Relaxed structures from a DFT study of C2F4 adsorbed on hydroxylated α-Al2O3(0001), with 15.3 bridging OH per nm²

They can include metastable forms and reference structures, such as a clean host or a free molecule. Learned potentials proposed many of the starting structures, and made any amorphous part.

The free adsorbate (C2F4), relaxed in r2SCAN+rVV10:
6
C2F4
F 1.703 0.002 -0.478
C 0.605 0.124 0.237
F 0.83 0.518 1.473
C -0.605 -0.124 -0.238
F -1.703 0.001 0.477
F -0.83 -0.521 -1.472

A slab (Al49C2F4H21O84), relaxed in r2SCAN+rVV10 with the first 35 atoms held:
160
Lattice="12.5758 0 0 -6.2879 10.891 0 0 0 28" pbc="T T F"
Al 0.001 0 5
Al 8.085 1.556 5
Al 3.594 3.112 5
Al -0.897 4.668 5
Al 7.187 6.224 5
Al 2.696 7.78 5
Al -1.796 9.335 5
O 11.002 0.59 5.137
O 1.299 1.069 5.137
O 3.871 1.453 5.137
O 6.511 2.146 5.137
O 9.383 2.625 5.137
O -0.621 3.009 5.137
O 2.019 3.702 5.137
O 4.892 4.181 5.137
O 7.464 4.565 5.137
O -2.472 5.258 5.137
O 0.401 5.737 5.137
O 2.972 6.121 5.137
O 5.612 6.814 5.137
O -4.091 7.293 5.137
O -1.519 7.677 5.137
O 1.121 8.369 5.137
O 3.994 8.848 5.137
O 6.565 9.233 5.137
O -3.37 9.925 5.137
O -0.498 10.404 5.137
O 2.074 10.789 5.137
Al 5.391 1.038 6.002
Al 0.899 2.594 6.002
Al 8.984 4.149 6.002
Al 4.492 5.705 6.002
Al 0.001 7.261 6.002
Al -4.49 8.817 6.002
Al 3.594 10.373 6.002
Al 2.696 0.518 6.28
Al 10.78 2.075 6.281
Al 6.29 3.631 6.281
Al 1.796 5.189 6.281
Al -2.693 6.742 6.281
Al 5.39 8.298 6.28
Al 0.899 9.854 6.281
O 4.273 0.068 7.284
O 6.787 0.559 7.279
O 9.598 0.932 7.279
O -0.216 1.62 7.28
O 2.296 2.115 7.281
O 5.104 2.488 7.28
O 7.87 3.175 7.281
O 10.385 3.669 7.279
O 0.614 4.043 7.28
O 3.376 4.734 7.279
O 5.892 5.226 7.276
O 8.702 5.599 7.278
O -1.115 6.291 7.279
O 1.399 6.784 7.277
O 4.21 7.157 7.278
O 6.972 7.843 7.281
O -3.093 8.34 7.277
O -0.284 8.715 7.278
O 2.48 9.401 7.28
O 4.992 9.893 7.277
O -4.776 10.269 7.28
Al 3.592 3.115 8.146
Al 6.287 10.889 8.146
Al 8.086 1.553 8.152
Al -0.897 4.67 8.155
Al 7.191 6.218 8.15
Al 2.696 7.778 8.154
Al -1.795 9.334 8.153
Al 5.385 1.04 8.613
Al 0.897 2.596 8.609
Al 8.988 4.147 8.613
Al 4.491 5.709 8.608
Al -0.001 7.266 8.613
Al -4.492 8.812 8.61
Al 3.587 10.37 8.611
O 8.358 0.122 9.463
O 11.183 0.471 9.468
O 1.104 0.964 9.471
O 3.859 1.683 9.473
O 6.693 2.035 9.468
O 9.2 2.518 9.47
O -0.616 3.218 9.472
O 2.199 3.598 9.473
O 4.713 4.075 9.456
O 7.467 4.784 9.461
O -2.278 5.134 9.467
O 0.215 5.633 9.46
O 2.974 6.353 9.456
O 5.803 6.694 9.466
O 8.305 7.183 9.466
O -1.523 7.906 9.46
O 1.306 8.265 9.464
O 3.81 8.743 9.467
O 6.561 9.447 9.461
O -3.191 9.816 9.467
O -0.691 10.305 9.47
Al 2.685 0.52 10.374
Al 10.783 2.067 10.391
Al 6.295 3.628 10.386
Al 1.801 5.221 10.394
Al -2.68 6.735 10.383
Al 5.392 8.277 10.387
Al 0.895 9.856 10.391
Al 8.065 1.575 10.723
Al 3.584 3.155 10.707
Al -0.888 4.668 10.73
Al 7.179 6.235 10.722
Al 2.678 7.812 10.732
Al -1.827 9.367 10.729
Al 6.249 10.87 10.713
O 4.042 0.013 11.623
O 6.931 0.452 11.605
O 9.605 1.098 11.571
O 2.388 2.065 11.618
O 5.103 2.655 11.571
O 7.664 3.096 11.628
O -2.008 3.541 11.624
O 0.652 4.333 11.634
O 3.189 4.672 11.604
O 6.049 5.106 11.607
H 3.933 5.295 11.64
O 8.722 5.758 11.561
O -1.306 6.211 11.599
O 1.535 6.701 11.585
H -0.544 6.817 11.614
O 4.218 7.309 11.561
O 6.772 7.754 11.626
O -2.944 8.224 11.612
H 7.532 8.359 11.644
O -0.285 8.894 11.564
O 2.271 9.333 11.629
O 5.134 9.748 11.607
O -4.769 10.447 11.555
H 4.8 0.623 11.65
O -0.441 1.481 11.652
H 0.395 1.959 11.681
H 8.412 3.716 11.65
H 3.017 9.956 11.653
H 1.083 3.5 11.848
H 7.301 0.166 12.443
H 6.436 4.826 12.439
H 1.799 6.342 12.435
H -2.556 7.945 12.445
H 5.515 9.472 12.443
H 9.765 1.364 12.476
H 2.765 1.777 12.454
H 5.263 2.932 12.473
H -1.612 3.264 12.455
H 8.905 5.973 12.474
H 4.384 7.536 12.475
H -0.094 9.072 12.483
H -4.576 10.616 12.476
F -2.284 5.497 14.323
F -0.839 7.156 14.347
F -0.207 3.674 14.406
C -0.021 4.98 14.403
F 1.248 5.327 14.449
C -1.013 5.849 14.359

A slab (Al49C2F4H21O84), relaxed in r2SCAN+rVV10 with the first 35 atoms held:
160
Lattice="12.5758 0 0 -6.2879 10.891 0 0 0 28" pbc="T T F"
Al 0.001 0 5
Al 8.085 1.556 5
Al 3.594 3.112 5
Al -0.897 4.668 5
Al 7.187 6.224 5
Al 2.696 7.78 5
Al -1.796 9.335 5
O 11.002 0.59 5.137
O 1.299 1.069 5.137
O 3.871 1.453 5.137
O 6.511 2.146 5.137
O 9.383 2.625 5.137
O -0.621 3.009 5.137
O 2.019 3.702 5.137
O 4.892 4.181 5.137
O 7.464 4.565 5.137
O -2.472 5.258 5.137
O 0.401 5.737 5.137
O 2.972 6.121 5.137
O 5.612 6.814 5.137
O -4.091 7.293 5.137
O -1.519 7.677 5.137
O 1.121 8.369 5.137
O 3.994 8.848 5.137
O 6.565 9.233 5.137
O -3.37 9.925 5.137
O -0.498 10.404 5.137
O 2.074 10.789 5.137
Al 5.391 1.038 6.002
Al 0.899 2.594 6.002
Al 8.984 4.149 6.002
Al 4.492 5.705 6.002
Al 0.001 7.261 6.002
Al -4.49 8.817 6.002
Al 3.594 10.373 6.002
Al 2.695 0.519 6.281
Al 10.78 2.075 6.281
Al 6.289 3.631 6.281
Al 1.797 5.187 6.281
Al -2.694 6.742 6.281
Al 5.39 8.298 6.281
Al 0.899 9.854 6.28
O 4.275 0.066 7.281
O 6.789 0.559 7.278
O 9.598 0.933 7.279
O -0.216 1.621 7.281
O 2.298 2.115 7.278
O 5.106 2.489 7.279
O 7.868 3.177 7.282
O 10.381 3.671 7.278
O 0.614 4.045 7.279
O 3.377 4.733 7.28
O 5.891 5.227 7.278
O 8.699 5.6 7.279
O -1.115 6.289 7.281
O 1.399 6.782 7.278
O 4.208 7.156 7.279
O 6.97 7.845 7.281
O -3.092 8.338 7.278
O -0.283 8.712 7.279
O 2.479 9.4 7.28
O 4.993 9.894 7.279
O -4.775 10.268 7.279
Al -1.796 9.334 8.15
Al 8.086 1.554 8.151
Al 3.594 3.111 8.15
Al -0.898 4.666 8.151
Al 7.188 6.222 8.152
Al 2.696 7.778 8.151
Al -6.286 10.89 8.151
Al 5.387 1.038 8.61
Al 0.895 2.595 8.611
Al 8.98 4.15 8.612
Al 4.489 5.706 8.612
Al -0.002 7.262 8.611
Al -4.494 8.817 8.612
Al 3.592 10.373 8.611
O 8.361 0.121 9.462
O 11.186 0.478 9.468
O 1.112 0.964 9.465
O 3.869 1.677 9.464
O 6.692 2.032 9.472
O 9.196 2.52 9.467
O -0.623 3.233 9.464
O 2.203 3.591 9.465
O 4.706 4.077 9.466
O 7.461 4.788 9.465
O -2.289 5.146 9.468
O 0.213 5.633 9.466
O 2.97 6.344 9.463
O 5.796 6.701 9.469
O 8.298 7.188 9.467
O -1.522 7.9 9.463
O 1.306 8.257 9.466
O 3.808 8.743 9.466
O 6.564 9.456 9.465
O -3.187 9.813 9.468
O -0.684 10.299 9.465
Al 2.694 0.518 10.386
Al 10.78 2.073 10.388
Al 6.288 3.629 10.389
Al 1.797 5.185 10.386
Al -2.694 6.742 10.389
Al 5.392 8.297 10.388
Al 0.901 9.853 10.383
Al 12.554 0.02 10.723
Al 8.062 1.576 10.723
Al 3.57 3.133 10.72
Al -0.921 4.688 10.722
Al 7.164 6.243 10.724
Al 2.674 7.799 10.722
Al -1.816 9.354 10.719
O 6.945 0.438 11.615
H 4.825 0.612 11.619
O 9.604 1.099 11.568
O -0.422 1.542 11.628
O 2.439 2.003 11.599
H 0.331 2.157 11.645
O 5.108 2.658 11.576
O 7.661 3.096 11.63
O -2.046 3.555 11.61
O 0.62 4.213 11.568
O 3.17 4.653 11.628
O 6.041 5.109 11.614
H 3.921 5.27 11.65
O 8.706 5.769 11.569
O -1.322 6.21 11.628
O 1.548 6.668 11.61
H -0.568 6.824 11.647
O 4.215 7.322 11.568
O 6.763 7.765 11.63
O -2.941 8.227 11.612
O -0.273 8.877 11.561
O 2.274 9.32 11.627
O 5.142 9.778 11.611
H 3.03 9.932 11.648
O -4.767 10.438 11.573
O -2.212 10.882 11.618
H 8.415 3.71 11.652
H 7.516 8.379 11.653
H 7.374 0.129 12.417
H -1.652 3.27 12.437
H 6.443 4.824 12.438
H 1.944 6.382 12.437
H -2.548 7.947 12.442
H 5.537 9.494 12.438
H 9.768 1.356 12.475
H 2.795 1.741 12.45
H 5.252 2.967 12.471
H 0.786 4.473 12.473
H 8.874 6.027 12.475
H 4.383 7.578 12.474
H -0.093 9.102 12.473
H -4.609 10.71 12.477
F -1.722 9.728 14.348
C 4.526 0.15 14.407
F 3.303 0.641 14.37
C 5.604 0.903 14.529
F 6.826 0.411 14.592
F 5.57 2.219 14.592

A slab (Al49C2F4H21O84), relaxed in r2SCAN+rVV10 with the first 35 atoms held:
160
Lattice="12.5758 0 0 -6.2879 10.891 0 0 0 28" pbc="T T F"
Al 0.001 0 5
Al 8.085 1.556 5
Al 3.594 3.112 5
Al -0.897 4.668 5
Al 7.187 6.224 5
Al 2.696 7.78 5
Al -1.796 9.335 5
O 11.002 0.59 5.137
O 1.299 1.069 5.137
O 3.871 1.453 5.137
O 6.511 2.146 5.137
O 9.383 2.625 5.137
O -0.621 3.009 5.137
O 2.019 3.702 5.137
O 4.892 4.181 5.137
O 7.464 4.565 5.137
O -2.472 5.258 5.137
O 0.401 5.737 5.137
O 2.972 6.121 5.137
O 5.612 6.814 5.137
O -4.091 7.293 5.137
O -1.519 7.677 5.137
O 1.121 8.369 5.137
O 3.994 8.848 5.137
O 6.565 9.233 5.137
O -3.37 9.925 5.137
O -0.498 10.404 5.137
O 2.074 10.789 5.137
Al 5.391 1.038 6.002
Al 0.899 2.594 6.002
Al 8.984 4.149 6.002
Al 4.492 5.705 6.002
Al 0.001 7.261 6.002
Al -4.49 8.817 6.002
Al 3.594 10.373 6.002
Al 2.694 0.521 6.281
Al 10.781 2.075 6.281
Al 6.289 3.63 6.281
Al 1.797 5.187 6.282
Al -2.694 6.742 6.28
Al 5.39 8.299 6.282
Al 0.9 9.854 6.28
O 4.274 0.067 7.279
O 6.79 0.558 7.276
O 9.601 0.931 7.279
O -0.217 1.623 7.279
O 2.297 2.117 7.276
O 5.108 2.489 7.278
O 7.87 3.175 7.281
O 10.382 3.672 7.278
O 0.614 4.048 7.278
O 3.378 4.734 7.28
O 5.891 5.226 7.277
O 8.698 5.601 7.28
O -1.117 6.291 7.283
O 1.398 6.783 7.279
O 4.208 7.156 7.28
O 6.971 7.843 7.28
O -3.094 8.338 7.28
O -0.286 8.711 7.28
O 2.48 9.399 7.281
O 4.995 9.893 7.28
O -4.776 10.267 7.28
Al 7.185 6.221 8.147
Al -1.798 9.338 8.144
Al 0.002 0.003 8.158
Al 8.09 1.55 8.15
Al 3.594 3.111 8.153
Al -0.897 4.667 8.153
Al 2.696 7.777 8.152
Al 5.389 1.041 8.607
Al 0.896 2.599 8.613
Al 8.982 4.143 8.611
Al 4.486 5.703 8.612
Al -0.005 7.264 8.613
Al -4.495 8.819 8.609
Al 3.599 10.37 8.614
O 8.366 0.117 9.463
O 11.196 0.467 9.47
O 1.111 0.966 9.457
O 3.871 1.686 9.454
O 6.701 2.026 9.465
O 9.204 2.515 9.467
O -0.623 3.239 9.463
O 2.204 3.6 9.463
O 4.708 4.075 9.467
O 7.459 4.778 9.462
O -2.293 5.148 9.467
O 0.206 5.639 9.47
O 2.968 6.346 9.463
O 5.794 6.694 9.469
O 8.289 7.187 9.473
O -1.531 7.906 9.471
O 1.303 8.258 9.468
O 3.812 8.741 9.471
O 6.571 9.441 9.474
O -3.19 9.821 9.471
O -0.676 10.298 9.454
Al 2.698 0.555 10.389
Al 10.797 2.066 10.387
Al 6.289 3.607 10.388
Al 1.793 5.189 10.391
Al -2.706 6.744 10.375
Al 5.395 8.29 10.395
Al 0.906 9.851 10.388
Al 0.01 0.004 10.736
Al 8.077 1.567 10.722
Al 3.576 3.146 10.73
Al -0.93 4.7 10.728
Al 7.146 6.199 10.715
Al 2.675 7.799 10.723
Al -1.803 9.377 10.701
O 4.095 0.008 11.595
O 6.944 0.439 11.606
H 4.838 0.634 11.62
O 9.618 1.089 11.565
O -0.412 1.537 11.614
O 2.424 2.034 11.572
H 0.352 2.138 11.649
O 5.114 2.637 11.558
O 7.669 3.084 11.628
O -2.043 3.555 11.615
H 8.427 3.692 11.646
O 0.61 4.232 11.572
O 3.168 4.664 11.63
O 6.029 5.076 11.606
O 8.705 5.779 11.557
O -1.349 6.238 11.623
O 1.543 6.675 11.607
O 4.214 7.32 11.571
O -3.003 8.292 11.617
O -0.288 8.878 11.569
O 2.274 9.32 11.628
O 5.178 9.762 11.623
O -4.731 10.545 11.627
H 3.915 5.286 11.654
H -0.594 6.85 11.651
O 6.737 7.692 11.662
H 7.575 8.162 11.73
H 3.021 9.941 11.651
H -4.315 9.685 11.755
H 7.323 0.159 12.442
H 2.651 1.708 12.444
H -1.638 3.263 12.436
H 6.402 4.802 12.446
H 1.923 6.394 12.442
H 9.794 1.332 12.474
H 5.282 2.842 12.477
H 0.791 4.461 12.482
H 8.901 5.945 12.478
H 4.38 7.583 12.476
H -2.628 8.012 12.457
H -0.139 9.144 12.476
H 5.568 9.511 12.463
F -1.902 9.533 14.282
F 4.25 0.836 14.426
F -4.664 9.357 14.36
C -4.011 10.501 14.421
C -2.695 10.585 14.379
F 1.49 0.659 14.512
